Relaxed point defects in MgSe (F-43m)

Each is one defect in a periodic cell, named by the atoms that it adds and removes. Nearby atoms may have rearranged, and its site needn't be the most stable one. Unless it was free, the lattice is the bulk crystal's, which may come from another functional.

Mg in place of one Se atom (Mg28Se26, charge -3, atomic moments summing to 0.3 μB), relaxed in r2SCAN:
54
Lattice="8.9205 0 -8.9205 0 8.9205 -8.9205 8.9205 8.9205 0" pbc="T T T"
Mg 9.61 9.235 -17.286
Se 13.396 13.596 -16.457
Se 16.456 16.458 -16.333
Mg 11.669 10.597 -15.404
Mg 9.153 11.772 -15.184
Mg 14.656 11.852 -14.984
Mg 17.718 14.808 -14.842
Se 7.487 10.467 -13.479
Se 16.221 13.288 -13.425
Se 10.385 13.448 -13.393
Se 13.343 16.381 -13.441
Se 13.406 10.338 -13.295
Se 10.318 7.179 -13.222
Mg 8.854 8.884 -11.951
Mg 11.847 11.842 -11.985
Mg 5.942 5.984 -11.918
Mg 6.031 11.887 -11.937
Mg 17.777 11.892 -11.872
Mg 8.998 14.949 -11.87
Mg 14.976 9.016 -11.781
Se 4.359 10.554 -10.613
Se 7.314 7.53 -10.472
Se 13.389 13.28 -10.516
Se 10.332 4.514 -10.42
Se 13.405 7.479 -10.41
Se 10.355 10.404 -10.434
Se 7.454 13.444 -10.425
Se 10.471 16.405 -10.398
Se 16.54 10.349 -10.249
Mg 11.905 14.77 -9.067
Mg 8.784 6.05 -9.047
Mg 14.931 11.874 -8.976
Mg 11.74 2.974 -8.892
Mg 14.972 6.106 -8.899
Mg 11.867 8.939 -8.948
Mg 8.843 11.864 -8.934
Mg 4.844 9.525 -8.262
Se 4.685 7.012 -7.587
Se 7.504 4.433 -7.479
Se 10.327 7.481 -7.491
Se 7.297 10.407 -7.518
Se 13.365 10.435 -7.461
Se 10.366 13.379 -7.464
Mg 2.585 7.916 -6.453
Mg 5.97 0.014 -5.965
Mg 11.839 5.979 -6.01
Mg 8.807 8.972 -6.034
Mg 11.878 11.918 -5.966
Mg 6.097 5.84 -5.897
Se 4.489 4.452 -4.465
Se 10.326 10.439 -4.539
Se 7.449 7.468 -4.437
Mg 11.853 8.949 -3.039
Mg 3.029 5.878 -2.89

One interstitial Mg atom (Mg65Se64, charge +2), relaxed in r2SCAN:
129
Lattice="-11.894 0 11.894 0 11.894 11.894 -11.894 11.894 0" pbc="T T T"
Mg -2.973 2.974 0.009
Mg -0.058 0.061 0.059
Mg -5.885 5.889 0.062
Mg -8.917 8.926 0.232
Mg -2.973 0.009 2.973
Mg -5.938 2.974 2.974
Mg -0.009 2.974 2.973
Mg -8.912 5.937 3.007
Mg -2.973 5.938 2.974
Mg -11.906 8.931 3.007
Mg -5.931 8.916 3.008
Mg -8.926 11.911 3.008
Se -4.46 4.461 4.461
Se -7.432 7.437 4.463
Se -10.406 10.411 4.464
Se -13.38 13.382 4.46
Mg -5.887 0.061 5.887
Mg -8.913 3.009 5.932
Mg -2.973 2.974 5.938
Mg -5.947 5.95 5.948
Mg -0.06 5.887 5.887
Mg -14.834 8.93 5.934
Mg -3.006 8.915 5.933
Mg -11.892 11.896 5.949
Mg -8.927 14.837 5.934
Mg -11.888 5.956 5.952
Mg -8.919 8.923 5.956
Mg -5.951 11.892 5.954
Se -7.433 4.465 7.433
Se -10.406 7.438 7.435
Se -4.462 7.436 7.433
Se -13.378 10.411 7.434
Se -7.433 10.41 7.435
Se -16.359 13.377 7.443
Se -10.407 13.381 7.435
Se -13.376 16.36 7.443
Mg -8.92 0.235 8.919
Mg -11.907 3.009 8.927
Mg -5.932 3.009 8.913
Mg -14.834 5.936 8.928
Mg -3.006 5.935 8.913
Mg -8.92 5.958 8.92
Mg -17.608 8.924 8.922
Mg -11.885 8.923 8.921
Mg -5.955 8.922 8.92
Mg -0.23 8.922 8.918
Mg -14.834 11.91 8.915
Mg -8.92 11.888 8.921
Mg -3.006 11.91 8.927
Mg -11.907 14.837 8.915
Mg -5.932 14.836 8.929
Mg -8.918 17.612 8.923
Se -10.407 4.465 10.407
Se -13.378 7.436 10.408
Se -7.433 7.437 10.407
Se -16.318 10.439 10.439
Se -10.406 10.41 10.407
Se -4.462 10.41 10.407
Se -19.297 13.418 10.436
Se -13.381 13.384 10.414
Se -7.433 13.381 10.408
Se -10.435 16.322 10.437
Se -16.353 16.356 10.413
Se -13.414 19.301 10.435
Mg -8.927 3.008 11.908
Mg -11.893 5.949 11.893
Mg -5.951 5.955 11.889
Mg -14.833 8.915 11.909
Mg -8.92 8.922 11.885
Mg -3.005 8.929 11.907
Mg -17.819 11.918 11.916
Mg -11.888 11.891 11.889
Mg -5.947 11.894 11.893
Mg -8.912 14.836 11.909
Mg -14.865 14.872 11.897
Mg -11.912 17.825 11.914
Se -13.38 4.461 13.381
Se -16.357 7.445 13.378
Se -10.408 7.435 13.378
Se -19.296 10.441 13.418
Se -13.381 10.417 13.382
Se -7.434 10.41 13.378
Se -22.291 13.378 13.376
Se -16.348 13.391 13.387
Se -10.413 13.384 13.382
Se -4.46 13.382 13.381
Se -19.321 16.356 13.381
Se -13.384 16.355 13.386
Se -7.442 16.361 13.377
Se -16.353 19.325 13.381
Se -10.433 19.303 13.416
Se -13.375 22.295 13.375
Mg -8.928 5.934 14.834
Mg -11.908 8.915 14.834
Mg -5.933 8.929 14.835
Mg -8.914 11.909 14.834
Mg -14.866 11.9 14.868
Mg -17.837 14.872 14.869
Mg -11.895 14.872 14.867
Mg -14.866 17.843 14.868
Se -10.438 10.438 16.318
Se -13.384 13.391 16.35
Se -19.3 19.3 16.319
Se -13.376 7.445 16.359
Se -16.352 10.417 16.355
Se -19.32 13.385 16.355
Se -7.443 13.377 16.359
Se -22.292 16.36 16.359
Se -16.348 16.355 16.351
Se -10.412 16.358 16.354
Se -13.38 19.327 16.354
Se -16.359 22.294 16.359
Mg -8.922 8.922 17.609
Mg -11.914 11.917 17.82
Mg -14.867 14.872 17.839
Mg -17.821 17.824 17.822
Se -13.416 10.439 19.297
Se -16.353 13.385 19.323
Se -10.436 13.419 19.297
Se -19.298 16.322 19.3
Se -13.38 16.358 19.322
Se -16.319 19.302 19.3
Se -22.269 19.361 19.36
Se -19.36 22.271 19.36
Mg -20.814 20.816 20.815
Se -13.375 13.378 22.291
Se -16.358 16.361 22.293
Se -19.357 19.363 22.271
Se -22.267 22.272 22.268
